Relaxed structures from a DFT study of the Σ77 (645)[11-2] symmetric tilt grain boundary in fcc Ir

They can include metastable forms and reference structures, such as a clean host or a free molecule. Learned potentials proposed many of the starting structures, and made any amorphous part.

One form of the boundary (Ir112), relaxed in r2SCAN:
112
Lattice="4.7091 0 0 1.5697 13.7741 0 0 0 25.0921" pbc="T T T"
Ir 3.147 7.982 0.213
Ir 0.786 6.64 0.476
Ir 3.143 5.274 0.671
Ir 0.777 3.924 0.886
Ir 3.128 2.585 1.108
Ir 0.78 1.244 1.294
Ir 4.702 13.671 1.503
Ir 2.359 12.326 1.744
Ir 4.715 11.001 1.966
Ir 2.349 9.66 2.187
Ir 4.704 8.335 2.409
Ir 2.362 6.991 2.65
Ir 4.714 5.644 2.859
Ir 2.366 4.302 3.045
Ir 4.717 2.963 3.266
Ir 2.351 1.613 3.482
Ir 4.708 0.247 3.677
Ir 3.917 12.679 3.94
Ir 1.571 11.354 4.186
Ir 3.917 10.035 4.369
Ir 1.571 8.698 4.597
Ir 3.921 7.341 4.846
Ir 1.571 5.985 5.03
Ir 3.935 4.639 5.278
Ir 1.58 3.314 5.459
Ir 3.94 1.972 5.609
Ir 1.554 0.594 5.857
Ir 5.49 13.074 6.078
Ir 3.098 9.171 6.731
Ir 5.456 10.476 6.656
Ir 3.104 11.904 6.818
Ir 5.564 7.642 6.916
Ir 3.066 6.186 7.25
Ir 0.776 4.986 7.539
Ir 3.15 3.626 7.732
Ir 0.772 2.255 7.789
Ir 3.145 1.014 7.852
Ir 3.93 7.902 8.847
Ir 1.557 9.142 8.91
Ir 3.935 10.513 8.967
Ir 1.56 11.873 9.16
Ir 3.851 13.073 9.448
Ir 4.779 0.754 9.783
Ir 2.319 5.017 9.881
Ir 2.313 2.284 9.968
Ir 4.672 3.589 10.043
Ir 4.705 6.187 10.621
Ir 2.338 7.481 10.842
Ir 4.725 8.859 11.09
Ir 2.365 10.201 11.24
Ir 4.72 11.526 11.42
Ir 2.356 12.872 11.669
Ir 3.136 0.454 11.853
Ir 0.786 1.811 12.102
Ir 3.132 3.148 12.33
Ir 0.786 4.467 12.513
Ir 3.132 5.792 12.759
Ir 5.493 7.134 13.022
Ir 3.136 8.5 13.217
Ir 5.502 9.85 13.432
Ir 3.15 11.189 13.654
Ir 5.499 12.531 13.84
Ir 1.577 0.104 14.049
Ir 3.919 1.448 14.29
Ir 1.564 2.773 14.512
Ir 3.93 4.114 14.733
Ir 1.575 5.439 14.955
Ir 3.917 6.783 15.196
Ir 1.565 8.131 15.405
Ir 3.913 9.472 15.591
Ir 1.562 10.811 15.813
Ir 3.928 12.161 16.028
Ir 1.571 13.527 16.223
Ir 2.362 1.095 16.486
Ir 4.708 2.42 16.732
Ir 2.362 3.739 16.915
Ir 4.708 5.076 17.143
Ir 2.358 6.433 17.392
Ir 4.708 7.789 17.576
Ir 2.344 9.135 17.825
Ir 4.699 10.46 18.005
Ir 2.339 11.802 18.155
Ir 4.725 13.18 18.403
Ir 0.789 0.7 18.624
Ir 0.822 3.298 19.202
Ir 3.181 4.603 19.277
Ir 3.175 1.87 19.364
Ir 0.715 6.133 19.462
Ir 3.212 7.588 19.796
Ir 5.503 8.788 20.085
Ir 3.129 10.149 20.278
Ir 5.507 11.519 20.335
Ir 3.134 12.76 20.398
Ir 2.349 5.873 21.393
Ir 2.344 3.262 21.513
Ir 4.722 4.632 21.456
Ir 4.718 1.901 21.706
Ir 2.428 0.701 21.995
Ir 1.5 13.02 22.329
Ir 3.96 8.758 22.427
Ir 3.966 11.49 22.514
Ir 1.607 10.185 22.589
Ir 1.574 7.587 23.167
Ir 3.94 6.293 23.388
Ir 1.554 4.915 23.636
Ir 3.914 3.573 23.786
Ir 1.559 2.248 23.966
Ir 3.923 0.902 24.215
Ir 3.143 13.32 24.399
Ir 5.493 11.963 24.648
Ir 3.147 10.626 24.876
Ir 5.493 9.308 25.059

One form of the boundary (Ir108), relaxed in r2SCAN:
108
Lattice="4.7091 0 0 1.5697 13.7741 0 0 0 24.2176" pbc="T T T"
Ir 3.535 12.991 0.121
Ir 5.889 11.653 0.299
Ir 3.523 10.335 0.539
Ir 1.151 8.97 0.753
Ir 3.517 7.616 0.979
Ir 1.183 6.277 1.216
Ir 3.553 4.92 1.422
Ir 1.175 3.583 1.684
Ir 3.504 2.24 1.94
Ir 1.161 0.897 2.145
Ir 5.087 13.336 2.352
Ir 2.745 12.024 2.556
Ir 5.106 10.683 2.692
Ir 2.729 9.327 2.884
Ir 5.088 7.969 3.154
Ir 2.744 6.605 3.383
Ir 5.116 5.286 3.64
Ir 2.752 3.954 3.849
Ir 0.386 2.594 4.092
Ir 2.759 1.261 4.404
Ir 1.904 13.731 4.587
Ir 1.919 11.077 4.933
Ir 4.281 12.45 4.877
Ir 4.256 9.764 4.986
Ir 2.021 8.295 5.216
Ir 4.247 6.872 5.567
Ir 1.944 5.687 6.019
Ir 1.941 3.022 6.124
Ir 4.334 4.281 6.054
Ir 3.543 0.306 6.919
Ir 5.099 8.668 7.106
Ir 2.742 9.885 7.152
Ir 5.088 11.308 7.192
Ir 2.736 12.616 7.252
Ir 1.126 1.37 7.839
Ir 3.585 2.759 8.09
Ir 1.155 4.262 8.276
Ir 3.508 5.602 8.355
Ir 1.209 6.86 8.74
Ir 3.523 8.209 9.057
Ir 1.21 9.594 9.305
Ir 3.562 10.939 9.427
Ir 5.882 12.277 9.58
Ir 3.532 13.581 9.811
Ir 4.314 1.125 10.012
Ir 1.968 2.474 10.222
Ir 4.328 3.823 10.451
Ir 1.993 5.154 10.686
Ir 4.328 6.489 10.911
Ir 1.956 7.844 11.169
Ir 4.326 9.226 11.415
Ir 1.981 10.596 11.628
Ir 4.333 11.917 11.822
Ir 1.973 13.226 12.048
Ir 2.744 0.783 12.23
Ir 0.39 2.121 12.408
Ir 2.756 3.439 12.648
Ir 5.128 4.804 12.862
Ir 2.762 6.159 13.088
Ir 5.096 7.497 13.325
Ir 2.725 8.854 13.531
Ir 5.104 10.191 13.793
Ir 2.775 11.534 14.049
Ir 5.118 12.877 14.254
Ir 1.192 0.438 14.461
Ir 3.534 1.751 14.665
Ir 1.172 3.092 14.801
Ir 3.55 4.447 14.992
Ir 1.191 5.806 15.263
Ir 3.534 7.169 15.492
Ir 1.163 8.488 15.749
Ir 3.527 9.82 15.957
Ir 5.893 11.18 16.201
Ir 3.519 12.513 16.513
Ir 4.375 0.044 16.695
Ir 1.998 1.325 16.986
Ir 4.36 2.697 17.042
Ir 2.023 4.01 17.095
Ir 4.257 5.479 17.325
Ir 2.032 6.902 17.676
Ir 4.335 8.088 18.128
Ir 1.945 9.493 18.163
Ir 4.338 10.752 18.233
Ir 2.736 13.468 19.028
Ir 1.18 5.106 19.215
Ir 1.191 2.466 19.3
Ir 3.537 3.889 19.26
Ir 3.543 1.158 19.361
Ir 5.153 12.404 19.948
Ir 2.694 11.015 20.199
Ir 5.124 9.512 20.384
Ir 2.77 8.172 20.464
Ir 5.07 6.914 20.848
Ir 2.756 5.565 21.166
Ir 5.069 4.18 21.414
Ir 2.717 2.835 21.535
Ir 0.397 1.497 21.689
Ir 2.746 0.193 21.92
Ir 1.965 12.649 22.121
Ir 4.31 11.301 22.331
Ir 1.951 9.951 22.56
Ir 4.286 8.62 22.795
Ir 1.95 7.285 23.019
Ir 4.323 5.93 23.278
Ir 1.953 4.548 23.524
Ir 4.298 3.178 23.737
Ir 1.945 1.857 23.931
Ir 4.306 0.548 24.157

One form of the boundary (Ir212), relaxed in r2SCAN:
212
Lattice="9.4182 0 0 1.5697 13.7741 0 0 0 23.7792" pbc="T T T"
Ir 2.339 6.978 0.077
Ir 7.071 6.968 0.081
Ir 9.446 5.638 0.29
Ir 4.711 5.651 0.279
Ir 2.352 4.316 0.549
Ir 7.097 4.308 0.481
Ir 4.701 2.968 0.735
Ir 9.418 2.962 0.778
Ir 2.312 1.593 0.999
Ir 7.081 1.607 0.973
Ir 4.695 0.249 1.205
Ir 9.416 0.258 1.242
Ir 8.652 12.685 1.409
Ir 3.929 12.714 1.462
Ir 6.304 11.369 1.587
Ir 1.57 11.365 1.654
Ir 3.899 10.012 1.841
Ir 8.657 10.01 1.803
Ir 6.28 8.663 2.044
Ir 1.555 8.66 2.083
Ir 3.887 7.336 2.287
Ir 8.649 7.302 2.283
Ir 6.298 5.994 2.497
Ir 1.562 6.016 2.555
Ir 3.929 4.677 2.692
Ir 8.675 4.666 2.704
Ir 6.316 3.323 2.818
Ir 1.561 3.315 2.958
Ir 3.884 1.962 3.089
Ir 8.677 1.955 3.264
Ir 6.284 0.616 3.378
Ir 1.552 0.665 3.511
Ir 3.107 11.771 3.847
Ir 7.821 11.786 3.801
Ir 10.173 13.124 3.764
Ir 5.474 13.151 3.752
Ir 5.465 10.453 3.872
Ir 10.236 10.326 4.032
Ir 7.96 8.958 4.129
Ir 3.079 8.946 4.246
Ir 5.427 7.593 4.406
Ir 0.783 5.023 4.935
Ir 5.491 5.045 4.926
Ir 3.121 6.397 4.89
Ir 7.842 6.389 4.886
Ir 5.479 2.416 5.021
Ir 3.149 3.676 4.975
Ir 7.803 3.706 4.978
Ir 10.21 7.826 5.147
Ir 9.425 0.939 5.846
Ir 6.264 9.303 5.972
Ir 3.934 10.563 6.018
Ir 8.588 10.594 6.016
Ir 1.568 11.91 6.058
Ir 6.275 11.932 6.068
Ir 3.906 13.284 6.103
Ir 8.627 13.276 6.107
Ir 4.642 0.706 6.587
Ir 2.294 2.059 6.747
Ir 7.175 2.071 6.864
Ir 9.451 3.439 6.961
Ir 4.68 3.565 7.121
Ir 2.322 4.884 7.146
Ir 7.037 4.899 7.192
Ir 9.388 6.237 7.229
Ir 4.689 6.264 7.241
Ir 2.337 7.552 7.482
Ir 7.069 7.503 7.615
Ir 9.462 8.842 7.73
Ir 4.669 8.849 7.904
Ir 2.346 10.202 8.035
Ir 7.101 10.21 8.175
Ir 4.714 11.564 8.301
Ir 9.46 11.553 8.289
Ir 2.347 12.903 8.439
Ir 7.083 12.881 8.496
Ir 3.102 0.449 8.706
Ir 7.864 0.415 8.71
Ir 0.771 1.773 8.91
Ir 5.495 1.775 8.949
Ir 3.114 3.125 9.152
Ir 7.872 3.123 9.19
Ir 0.786 4.477 9.339
Ir 5.519 4.482 9.406
Ir 3.145 5.827 9.531
Ir 7.867 5.797 9.585
Ir 5.48 7.136 9.788
Ir 10.201 7.145 9.751
Ir 3.097 8.48 9.995
Ir 7.865 8.494 10.02
Ir 10.203 9.849 10.215
Ir 5.486 9.855 10.258
Ir 3.137 11.203 10.444
Ir 7.882 11.195 10.512
Ir 5.496 12.538 10.714
Ir 10.231 12.525 10.703
Ir 1.554 0.091 10.916
Ir 6.286 0.081 10.912
Ir 3.906 1.426 11.093
Ir 8.626 1.415 11.13
Ir 1.549 2.774 11.312
Ir 6.29 2.767 11.346
Ir 3.913 4.12 11.537
Ir 8.654 4.113 11.57
Ir 1.577 5.472 11.753
Ir 6.297 5.461 11.789
Ir 3.917 6.806 11.971
Ir 8.649 6.796 11.966
Ir 1.542 8.136 12.179
Ir 6.277 8.123 12.168
Ir 3.891 9.467 12.37
Ir 8.635 9.458 12.438
Ir 6.287 10.807 12.624
Ir 1.57 10.813 12.668
Ir 3.907 12.167 12.863
Ir 8.676 12.181 12.888
Ir 1.572 13.516 13.132
Ir 6.293 13.525 13.095
Ir 2.336 1.09 13.298
Ir 7.059 1.06 13.352
Ir 4.684 2.405 13.476
Ir 9.417 2.41 13.544
Ir 2.331 3.764 13.692
Ir 7.089 3.762 13.731
Ir 4.708 5.112 13.933
Ir 9.433 5.114 13.973
Ir 7.101 6.438 14.177
Ir 2.339 6.472 14.173
Ir 4.69 7.78 14.386
Ir 9.426 7.758 14.444
Ir 2.313 9.108 14.594
Ir 7.059 9.097 14.582
Ir 4.672 10.451 14.708
Ir 9.427 10.459 14.848
Ir 7.104 11.812 14.979
Ir 2.311 11.819 15.153
Ir 4.704 13.158 15.268
Ir 9.436 13.109 15.401
Ir 5.514 0.623 15.642
Ir 0.815 0.65 15.653
Ir 3.167 1.988 15.691
Ir 7.881 2.003 15.737
Ir 5.523 3.322 15.762
Ir 0.752 3.448 15.921
Ir 3.028 4.816 16.018
Ir 7.909 4.828 16.135
Ir 5.561 6.181 16.295
Ir 3.146 7.385 16.776
Ir 7.867 7.377 16.779
Ir 5.497 8.729 16.815
Ir 10.205 8.751 16.824
Ir 3.185 10.068 16.867
Ir 7.839 10.098 16.864
Ir 5.509 11.358 16.91
Ir 0.778 5.948 17.037
Ir 1.563 12.835 17.736
Ir 9.42 1.864 17.948
Ir 2.4 3.181 17.905
Ir 7.054 3.211 17.908
Ir 4.724 4.471 17.862
Ir 2.361 0.498 17.996
Ir 7.082 0.49 17.993
Ir 4.713 1.842 17.957
Ir 6.346 13.068 18.477
Ir 8.694 11.715 18.637
Ir 3.813 11.703 18.754
Ir 1.537 10.335 18.851
Ir 8.666 8.89 19.036
Ir 6.308 10.209 19.011
Ir 1.6 7.537 19.119
Ir 6.299 7.51 19.131
Ir 3.951 8.875 19.082
Ir 8.651 6.222 19.371
Ir 3.919 6.271 19.505
Ir 1.526 4.932 19.619
Ir 6.319 4.925 19.794
Ir 8.642 3.572 19.925
Ir 3.887 3.564 20.064
Ir 1.528 2.221 20.178
Ir 6.274 2.21 20.191
Ir 8.641 0.871 20.328
Ir 3.905 0.893 20.386
Ir 7.886 13.325 20.595
Ir 3.124 13.359 20.599
Ir 5.493 11.999 20.839
Ir 10.217 12.001 20.8
Ir 7.874 10.649 21.042
Ir 3.116 10.651 21.08
Ir 10.202 9.297 21.229
Ir 5.469 9.292 21.296
Ir 7.843 7.947 21.421
Ir 3.121 7.977 21.474
Ir 0.787 6.629 21.64
Ir 5.508 6.638 21.677
Ir 3.122 5.28 21.91
Ir 7.891 5.294 21.884
Ir 0.785 3.925 22.105
Ir 5.502 3.92 22.148
Ir 7.851 2.571 22.334
Ir 3.106 2.58 22.402
Ir 0.757 1.249 22.593
Ir 5.492 1.236 22.604
Ir 4.702 13.693 22.801
Ir 9.434 13.683 22.806
Ir 7.082 12.348 22.983
Ir 2.362 12.359 23.02
Ir 4.698 11.007 23.235
Ir 9.439 11 23.202
Ir 7.075 9.654 23.427
Ir 2.334 9.661 23.46
Ir 9.411 8.302 23.642
Ir 4.691 8.313 23.679

One form of the boundary (Ir108), relaxed in r2SCAN:
108
Lattice="4.7091 0 0 1.5697 13.7741 0 0 0 24.414" pbc="T T T"
Ir 3.153 7.903 0.158
Ir 0.798 6.554 0.376
Ir 3.141 5.194 0.587
Ir 0.782 3.84 0.851
Ir 3.142 2.485 1.041
Ir 0.779 1.168 1.244
Ir 4.727 13.611 1.493
Ir 2.374 12.264 1.687
Ir 4.718 10.927 1.91
Ir 2.351 9.595 2.12
Ir 4.708 8.249 2.339
Ir 2.372 6.909 2.558
Ir 4.732 5.562 2.764
Ir 2.387 4.218 2.968
Ir 4.708 2.868 3.227
Ir 2.341 1.526 3.436
Ir 4.714 0.172 3.703
Ir 3.932 12.614 3.896
Ir 1.594 11.277 4.112
Ir 3.909 9.929 4.336
Ir 1.587 8.634 4.528
Ir 3.928 7.268 4.751
Ir 1.594 5.907 4.938
Ir 3.963 4.58 5.182
Ir 1.595 3.228 5.363
Ir 3.925 1.887 5.606
Ir 1.589 0.553 5.894
Ir 5.446 13.011 6.138
Ir 3.088 11.711 6.347
Ir 5.441 10.352 6.447
Ir 0.916 7.591 6.763
Ir 3.099 6.163 7.121
Ir 0.805 4.972 7.497
Ir 0.776 2.31 7.631
Ir 3.174 3.56 7.553
Ir 3.853 8.141 8.408
Ir 3.898 13.453 8.396
Ir 1.533 9.295 8.591
Ir 3.863 10.705 8.649
Ir 1.528 11.987 8.644
Ir 4.616 0.716 9.334
Ir 2.394 2.122 9.596
Ir 4.682 3.612 9.752
Ir 2.322 4.972 9.786
Ir 4.702 6.258 10.128
Ir 2.341 7.577 10.444
Ir 4.716 8.959 10.691
Ir 2.364 10.309 10.871
Ir 4.692 11.66 11.023
Ir 2.351 12.962 11.273
Ir 3.124 0.513 11.515
Ir 0.78 1.867 11.719
Ir 3.131 3.213 11.915
Ir 0.784 4.553 12.116
Ir 3.126 5.871 12.365
Ir 5.481 7.22 12.583
Ir 3.138 8.58 12.794
Ir 5.497 9.934 13.058
Ir 3.137 11.289 13.248
Ir 5.5 12.606 13.451
Ir 1.552 0.163 13.7
Ir 3.905 1.51 13.894
Ir 1.56 2.847 14.117
Ir 3.928 4.179 14.327
Ir 1.571 5.525 14.546
Ir 3.907 6.865 14.765
Ir 1.547 8.212 14.971
Ir 3.892 9.557 15.175
Ir 1.571 10.906 15.434
Ir 3.937 12.248 15.643
Ir 1.565 13.602 15.91
Ir 2.347 1.16 16.103
Ir 4.685 2.497 16.319
Ir 2.37 3.845 16.543
Ir 4.692 5.14 16.735
Ir 2.351 6.506 16.958
Ir 4.684 7.867 17.145
Ir 2.316 9.194 17.389
Ir 4.684 10.546 17.57
Ir 2.354 11.888 17.813
Ir 4.69 13.221 18.101
Ir 0.833 0.763 18.345
Ir 3.19 2.063 18.554
Ir 0.838 3.422 18.654
Ir 5.363 6.183 18.97
Ir 3.18 7.611 19.328
Ir 5.474 8.802 19.704
Ir 3.105 10.214 19.76
Ir 5.503 11.464 19.838
Ir 2.381 0.321 20.603
Ir 2.426 5.633 20.615
Ir 4.746 4.479 20.798
Ir 4.75 1.787 20.851
Ir 2.416 3.069 20.856
Ir 1.663 13.058 21.541
Ir 3.885 11.652 21.803
Ir 3.957 8.803 21.993
Ir 1.597 10.162 21.959
Ir 1.577 7.516 22.335
Ir 3.938 6.197 22.651
Ir 1.562 4.815 22.898
Ir 3.915 3.465 23.078
Ir 1.586 2.114 23.23
Ir 3.928 0.812 23.48
Ir 3.154 13.261 23.722
Ir 5.499 11.908 23.926
Ir 3.148 10.561 24.122
Ir 5.495 9.221 24.323

The cleaved cell (Ir112), relaxed in r2SCAN:
112
Lattice="4.7091 0 0 1.5697 13.7741 0 0 0 38.0921" pbc="T T F"
Ir 3.925 8.028 6.898
Ir 1.572 9.271 7.071
Ir 3.93 10.594 7.265
Ir 1.568 11.925 7.488
Ir 3.925 13.235 7.702
Ir 4.703 0.8 7.918
Ir 2.348 2.147 8.132
Ir 4.696 3.48 8.338
Ir 2.335 4.797 8.547
Ir 4.692 6.159 8.689
Ir 2.331 7.453 8.871
Ir 4.728 8.851 9.176
Ir 2.372 10.217 9.419
Ir 4.716 11.56 9.632
Ir 2.359 12.902 9.848
Ir 3.139 0.464 10.06
Ir 0.779 1.802 10.272
Ir 3.132 3.14 10.488
Ir 0.776 4.487 10.693
Ir 3.141 5.829 10.908
Ir 5.5 7.166 11.115
Ir 3.143 8.497 11.326
Ir 5.49 9.837 11.553
Ir 3.14 11.2 11.791
Ir 5.503 12.537 12.015
Ir 1.585 0.099 12.239
Ir 3.924 1.44 12.465
Ir 1.566 2.767 12.674
Ir 3.929 4.11 12.878
Ir 1.575 5.447 13.093
Ir 3.918 6.793 13.317
Ir 1.562 8.143 13.528
Ir 3.907 9.477 13.735
Ir 1.555 10.809 13.965
Ir 3.923 12.159 14.199
Ir 1.58 13.506 14.42
Ir 2.356 1.084 14.671
Ir 4.705 2.425 14.871
Ir 2.347 3.743 15.076
Ir 4.714 5.102 15.27
Ir 2.352 6.455 15.493
Ir 4.713 7.796 15.704
Ir 2.341 9.127 15.962
Ir 4.694 10.444 16.169
Ir 2.325 11.786 16.33
Ir 4.719 13.162 16.564
Ir 0.764 0.731 16.881
Ir 3.17 2.015 17.167
Ir 0.82 3.338 17.329
Ir 3.173 4.681 17.404
Ir 0.749 6.155 17.608
Ir 3.206 7.528 17.875
Ir 3.149 10.081 18.456
Ir 5.509 11.441 18.513
Ir 5.516 8.655 18.622
Ir 3.168 12.72 18.553
Ir 4.731 1.768 19.47
Ir 2.383 5.833 19.54
Ir 2.364 3.194 19.636
Ir 4.724 4.554 19.579
Ir 2.421 0.641 20.217
Ir 1.534 13.042 20.484
Ir 3.957 11.568 20.688
Ir 1.605 10.225 20.763
Ir 3.955 8.902 20.925
Ir 1.549 7.618 21.211
Ir 3.934 6.275 21.528
Ir 1.54 4.899 21.762
Ir 3.909 3.557 21.924
Ir 1.556 2.24 22.13
Ir 3.928 0.909 22.388
Ir 3.137 13.342 22.599
Ir 5.499 11.989 22.822
Ir 3.132 10.63 23.016
Ir 5.49 9.312 23.221
Ir 3.141 7.971 23.421
Ir 0.795 6.619 23.672
Ir 3.138 5.272 23.893
Ir 0.77 3.922 24.127
Ir 3.122 2.59 24.357
Ir 0.777 1.256 24.564
Ir 4.703 13.68 24.775
Ir 2.36 12.334 24.999
Ir 4.714 10.997 25.214
Ir 2.351 9.654 25.418
Ir 4.709 8.327 25.627
Ir 2.37 6.987 25.853
Ir 4.718 5.65 26.078
Ir 2.355 4.313 26.301
Ir 4.705 2.95 26.539
Ir 2.358 1.609 26.766
Ir 4.716 0.279 26.977
Ir 3.926 12.716 27.184
Ir 1.561 11.374 27.399
Ir 3.917 10.027 27.604
Ir 1.564 8.689 27.821
Ir 3.924 7.351 28.032
Ir 1.574 6.015 28.244
Ir 3.931 4.673 28.46
Ir 1.587 3.33 28.673
Ir 3.943 1.964 28.916
Ir 1.547 0.565 29.221
Ir 5.477 13.046 29.403
Ir 3.12 11.684 29.545
Ir 5.481 10.367 29.755
Ir 3.132 9.034 29.96
Ir 5.487 7.687 30.174
Ir 3.141 6.348 30.39
Ir 0.783 5.038 30.604
Ir 3.145 3.707 30.827
Ir 0.787 2.383 31.021
Ir 3.14 1.141 31.194
